Relaxed point defects in Ba2ErBiO6 (C2/m)

Each is one defect in a periodic cell, named by the atoms that it adds and removes. Nearby atoms may have rearranged, and its site needn't be the most stable one. Unless it was free, the lattice is the bulk crystal's, which may come from another functional.

Mg in place of one Er atom (Ba12Bi6Er5MgO36, charge +1), loosely relaxed in r2SCAN:
60
Lattice="10.4661 0 0.0008 5.2331 -9.0648 0.0004 -3.4364 0 -9.8983" pbc="T T T"
O 3.624 -9.036 -8.793
O 11.375 -7.677 -8.759
O 8.915 -5.954 -8.835
O 3.66 -3.06 -8.793
Ba 3.538 -6.098 -8.701
Ba 8.732 -2.986 -8.697
O 6.258 -7.644 -8.597
O 1.06 -4.63 -8.576
O 6.3 -1.613 -8.626
O 0.932 -1.547 -8.558
Ba 3.433 -0.09 -8.593
O 6.21 -4.583 -8.531
Bi 10.438 -6.02 -7.443
Bi 5.273 -3.034 -7.449
Bi -0.001 -0.021 -7.443
O 9.459 -7.523 -6.375
Ba 6.997 -0.069 -6.41
O 4.346 -7.567 -6.306
O 4.275 -4.501 -6.276
O 9.577 -4.542 -6.257
O -1.016 -1.464 -6.299
O 4.281 -1.544 -6.341
O 1.634 -6.276 -6.191
Ba 6.962 -6.041 -6.187
Ba 1.778 -3.027 -6.209
O 1.615 -0.071 -6.085
O 6.832 -3.014 -6.016
Er 3.496 -6.076 -4.98
Er 3.499 -0.007 -4.983
Er 8.73 -3.002 -4.931
O 5.465 -0.111 -4.004
O 5.381 -6.045 -3.864
O 10.636 -3.024 -3.879
Ba 5.185 -3.108 -3.768
Ba 5.321 -9.056 -3.713
Ba 10.429 -5.962 -3.721
O 2.665 -4.508 -3.671
O 8.013 -7.511 -3.641
O 7.95 -4.564 -3.605
O 2.734 -1.529 -3.612
O 13.328 -7.615 -3.459
O 8.15 -1.447 -3.389
Bi 12.132 -9.063 -2.574
Bi 6.981 -6.07 -2.481
Bi 1.728 -2.998 -2.484
O 6.108 -7.61 -1.356
O 11.231 -7.596 -1.428
O 5.999 -4.561 -1.371
O 11.252 -4.502 -1.353
O 0.714 -1.512 -1.364
Ba 3.521 -5.943 -1.29
Ba 8.62 -9.047 -1.202
Ba 8.755 -3.079 -1.187
O 3.362 -2.974 -1.151
O 6.217 -1.423 -1.226
O 8.597 -6.012 -1.124
O 14.123 -8.266 -0.069
Er 10.466 -6.066 -0.012
Er 5.232 -3.036 -0.009
Mg 0.209 -0.112 -0.031

Mg in place of one Er atom (Ba12Bi6Er5MgO36, charge +3, atomic moments summing to 1.7 μB), loosely relaxed in r2SCAN:
60
Lattice="10.4661 0 0.0008 5.2331 -9.0648 0.0004 -3.4364 0 -9.8983" pbc="T T T"
Er 7.019 -6.05 -9.876
Er 1.787 -3.044 -9.879
O 8.986 -6.277 -8.811
O 3.667 -3.068 -8.732
Ba 8.742 -2.958 -8.669
O -1.751 -0.065 -8.7
O 6.1 -7.548 -8.577
O 0.942 -4.648 -8.6
O 0.948 -1.481 -8.579
Ba 3.44 -0.052 -8.629
Ba 3.659 -5.922 -8.538
O 6.304 -4.437 -8.537
O 6.107 -1.376 -8.547
Bi 5.22 -9.059 -7.421
Bi 5.269 -2.986 -7.384
Bi 10.411 -5.945 -7.34
O 9.726 -7.641 -6.359
O 9.392 -4.585 -6.258
O 4.274 -7.599 -6.249
O 1.684 -6.084 -6.209
Ba 6.919 -6.055 -6.154
O 4.437 -4.542 -6.223
O 4.226 -1.591 -6.223
O -0.855 -1.495 -6.24
O 6.886 -8.984 -6.115
Ba 1.791 -2.965 -6.146
O 6.894 -2.847 -6.1
Ba 7.031 -0.011 -6.096
Er 8.733 -9.06 -4.923
Er 3.514 -6.047 -4.922
Er 8.729 -2.976 -4.92
O 10.594 -3.087 -3.815
O 5.334 -6.186 -3.696
O 2.702 -4.47 -3.655
Ba 5.206 -2.968 -3.696
O 5.358 -0.064 -3.746
Ba 0.013 -0.036 -3.717
O 13.102 -7.535 -3.566
Ba 10.499 -6.045 -3.628
O 7.86 -4.493 -3.648
O 2.622 -1.494 -3.617
O 7.997 -1.418 -3.574
O 7.921 -7.518 -3.531
Bi 7.017 -5.949 -2.493
Bi 1.726 -3.014 -2.466
Bi 12.229 -9.06 -2.411
O 11.208 -7.616 -1.294
Ba 3.375 -5.931 -1.305
O 5.971 -4.638 -1.289
O 11.324 -4.571 -1.326
O 0.727 -1.617 -1.29
O 6.11 -1.52 -1.264
O 6.047 -7.707 -1.216
O 3.383 -2.983 -1.163
Ba 8.743 -3.004 -1.235
Ba 3.505 -0.036 -1.21
O 8.555 -6.012 -1.092
O 13.886 -9.036 -1.02
O 5.355 -7.411 -0.078
Mg 10.459 -0.359 -0.033

Mg in place of one Er atom (Ba12Bi6Er5MgO36, atomic moments summing to 0.8 μB), relaxed in r2SCAN:
60
Lattice="10.4661 0 0.0008 5.2331 -9.0648 0.0004 -3.4364 0 -9.8983" pbc="T T T"
Mg 7.032 -0.004 -9.895
O 8.941 -6.067 -8.836
O 3.71 -3.017 -8.837
O -1.612 -0.008 -8.802
Ba 3.488 -6.085 -8.686
Ba 8.72 -2.984 -8.69
Ba 3.609 -0.002 -8.684
O 11.49 -7.554 -8.593
O 6.244 -1.503 -8.596
O 6.235 -7.583 -8.544
O 1.051 -4.563 -8.527
O 6.3 -4.493 -8.531
O 1.019 -1.473 -8.546
Bi 10.511 -6.06 -7.439
Bi 5.278 -3.011 -7.441
Bi 0.025 0 -7.418
Ba 12.246 -9.063 -6.281
O 4.253 -7.576 -6.329
O 9.502 -7.534 -6.322
O 9.511 -4.579 -6.311
O 4.296 -4.499 -6.31
O -0.967 -1.5 -6.334
O 4.255 -1.545 -6.323
Ba 7.015 -6.049 -6.193
Ba 1.779 -3.017 -6.193
O 6.813 -9.057 -6
O 1.609 -6.066 -6.026
O 6.842 -2.979 -6.031
Er 3.518 -6.037 -4.947
Er 8.751 -3.031 -4.95
Er 3.516 -0.001 -4.95
O 5.426 -6.088 -3.867
O 10.659 -3 -3.87
O 5.453 -0.011 -3.898
Ba 10.486 -6.051 -3.703
Ba 5.257 -3.022 -3.701
O 13.236 -7.567 -3.563
O 8.013 -7.524 -3.574
O 7.974 -4.566 -3.585
O 2.757 -4.488 -3.585
O 2.766 -1.535 -3.576
O 8.016 -1.492 -3.568
Ba 0.02 -0.005 -3.617
Bi 6.991 -6.056 -2.459
Bi 1.755 -3.008 -2.456
Bi 7.008 -0.002 -2.482
O 11.252 -7.595 -1.351
O 5.97 -4.575 -1.366
O 11.217 -4.506 -1.37
O 6.035 -1.486 -1.352
O 6.028 -7.563 -1.302
O 0.78 -1.511 -1.304
Ba 3.545 -6.086 -1.213
Ba 8.78 -2.981 -1.211
Ba 3.425 -0.004 -1.214
O 13.88 -9.061 -1.096
O 8.559 -6.05 -1.059
O 3.328 -3 -1.062
Er 10.469 -6.043 0.001
Er 5.236 -3.026 0

Mg in place of one Er atom (Ba12Bi6Er5MgO36, charge +2, atomic moments summing to 0.9 μB), loosely relaxed in r2SCAN:
60
Lattice="10.4661 0 0.0008 5.2331 -9.0648 0.0004 -3.4364 0 -9.8983" pbc="T T T"
Er 7.039 -6.048 -9.894
O 9.028 -6.273 -8.869
O 3.464 -9.007 -8.85
Ba 3.635 -5.869 -8.678
O 1.01 -4.726 -8.656
O 3.611 -3.02 -8.732
Ba 8.666 -2.939 -8.725
Ba 3.514 -0.057 -8.699
O 2.302 -8.295 -8.557
O 6.111 -7.566 -8.561
O 6.274 -4.449 -8.564
O 0.801 -1.44 -8.624
O 6.187 -1.443 -8.646
Bi 10.413 -5.937 -7.351
Bi 5.277 -2.953 -7.43
Bi 5.313 -9.036 -7.329
O 9.732 -7.665 -6.433
O 4.255 -7.584 -6.295
O 4.362 -4.504 -6.296
O 9.355 -4.543 -6.338
O -0.998 -1.454 -6.349
O 4.251 -1.545 -6.269
O 1.609 -5.996 -6.126
Ba 6.917 -5.965 -6.109
Ba 1.83 -2.99 -6.133
O 6.897 -9.05 -6.038
O 6.841 -2.918 -6.039
Ba 6.989 -0.044 -5.988
Er 3.489 -6.023 -4.954
Er 8.765 -9.045 -4.927
Er 8.714 -2.991 -4.909
O 10.624 -3.071 -3.882
O 5.349 -6.075 -3.816
O 5.365 -0.061 -3.762
Ba 5.25 -9.041 -3.652
O 7.995 -7.45 -3.654
Ba 5.23 -3.014 -3.673
O 13.09 -7.541 -3.623
Ba 10.468 -6.012 -3.616
O 2.73 -4.463 -3.645
O 7.869 -4.524 -3.6
O 2.661 -1.493 -3.617
O 8.012 -1.425 -3.555
Bi 1.729 -3.011 -2.487
Bi 12.225 -9.041 -2.414
Bi 6.959 -6.056 -2.446
Ba 8.701 -9.053 -1.301
O 6.035 -7.612 -1.339
O 11.148 -7.599 -1.344
Ba 3.509 -6.028 -1.329
O 5.99 -4.572 -1.305
O 11.298 -4.542 -1.337
O 0.703 -1.588 -1.347
O 6.077 -1.494 -1.279
Ba 8.694 -3.02 -1.244
O 8.598 -5.99 -1.117
O 3.335 -2.977 -1.136
O 13.804 -8.888 -1.034
Mg 10.348 -0.166 -0.339
Er 5.188 -3.011 -0.015

Mg in place of one Er atom (Ba26Bi13Er12MgO78, charge -1), relaxed in r2SCAN:
130
Lattice="-8.6695 3.0216 -9.8987 -8.7479 9.0648 4.9484 7.0297 6.0432 -9.8975" pbc="T T T"
O -4.418 7.526 -16.227
Ba -1.66 9.062 -16.193
O -4.419 10.597 -16.227
Er -5.155 9.057 -14.849
O -3.221 9.061 -13.807
O -8.457 12.07 -13.806
Ba -3.422 6.041 -13.609
Ba -3.418 12.084 -13.611
Ba -8.7 15.194 -13.633
O -5.91 7.513 -13.467
O -0.649 7.574 -13.455
O -5.889 10.601 -13.466
O -0.65 10.557 -13.453
O -5.873 13.558 -13.47
Bi -6.922 6.02 -12.353
Bi -1.675 9.065 -12.383
Bi -6.915 12.091 -12.379
O -7.934 7.522 -11.275
O 2.56 7.528 -11.259
O -2.693 7.58 -11.284
O -2.693 10.544 -11.275
O -7.931 10.605 -11.279
O -7.923 13.57 -11.274
O -7.914 16.643 -11.258
O -7.901 4.529 -11.222
Ba -10.405 12.094 -11.151
Ba 0.075 6.042 -11.148
Ba -5.174 9.059 -11.143
Ba -5.177 15.114 -11.141
O -10.584 15.131 -10.962
O -5.356 6.06 -10.949
O -0.132 9.056 -10.947
O -5.368 12.085 -10.947
Er -3.44 6.045 -9.901
Mg 7.029 6.042 -9.896
Er -8.668 9.058 -9.897
Er 1.795 9.071 -9.894
Er -3.439 12.088 -9.894
Er -8.663 15.109 -9.898
O -1.506 6.032 -8.85
O -6.739 9.081 -8.855
O -11.964 12.085 -8.868
O -6.821 3.018 -8.818
O 3.711 9.083 -8.845
O -1.518 12.109 -8.833
O -6.74 15.102 -8.823
Ba -6.984 5.959 -8.685
Ba 3.625 6.044 -8.694
O -9.44 4.527 -8.578
Ba -12.175 9.061 -8.647
Ba -1.7 9.072 -8.648
Ba -6.931 12.088 -8.646
O -4.199 4.5 -8.54
O 1.058 4.556 -8.516
O -9.407 7.519 -8.526
O 1.054 7.531 -8.519
O -4.156 7.592 -8.521
O -4.176 10.549 -8.519
O -9.411 10.603 -8.516
O 1.033 10.617 -8.519
O -9.415 13.567 -8.524
O -4.185 13.627 -8.535
Bi -5.222 3.021 -7.439
Bi -10.417 6.017 -7.446
Bi 0.05 6.043 -7.426
Bi -5.194 9.065 -7.424
Bi -10.438 12.086 -7.422
Bi 0.03 12.113 -7.402
Bi -5.166 15.109 -7.408
O -6.203 4.502 -6.312
O -0.973 4.563 -6.324
O -11.42 7.513 -6.329
O -0.977 7.526 -6.332
O -6.211 7.581 -6.33
O -6.231 10.537 -6.327
O -11.442 10.598 -6.329
O -0.98 10.61 -6.323
O -11.445 13.574 -6.332
O -6.189 13.629 -6.309
O -0.948 13.602 -6.269
Ba -3.457 6.041 -6.202
Ba -8.686 9.057 -6.2
Ba 1.788 9.069 -6.201
Ba -14.013 12.086 -6.153
Ba -3.404 12.17 -6.164
O -3.648 3.028 -6.025
O -8.869 6.019 -6.015
O 1.577 6.044 -5.981
O -14.098 9.047 -6.003
O -3.649 9.048 -5.993
O -8.881 12.097 -5.999
O -3.567 15.111 -6.03
Er -1.724 3.02 -4.951
Er -6.949 6.042 -4.954
Er -12.182 9.058 -4.954
Er -1.719 9.071 -4.952
Er -6.948 12.085 -4.947
O 0.197 3 -3.886
O -5.02 6.044 -3.901
O -10.255 9.073 -3.902
O -5.031 12.07 -3.899
Ba -5.21 3.015 -3.707
Ba 0.017 6.036 -3.696
Ba -5.213 9.069 -3.705
Ba -10.462 12.087 -3.701
O -2.474 1.486 -3.589
O -2.464 4.56 -3.575
O -2.457 7.525 -3.569
O -7.694 7.585 -3.573
O -7.694 10.549 -3.564
O -12.948 10.601 -3.59
O -2.453 10.608 -3.573
O -2.485 13.602 -3.626
Bi -3.473 6.038 -2.469
Bi -8.712 9.065 -2.465
Bi -3.464 12.11 -2.496
O -4.514 4.572 -1.378
O -4.498 7.529 -1.382
O -9.737 7.572 -1.395
O -9.739 10.556 -1.393
O -4.476 10.616 -1.381
Ba -1.687 2.935 -1.214
Ba -6.969 6.045 -1.237
Ba -6.964 12.088 -1.239
O -1.931 6.06 -1.042
O -7.166 9.068 -1.041
Er -5.233 9.073 0.002
Ba -8.727 9.067 1.347
O -5.968 7.533 1.38
O -5.968 10.604 1.379
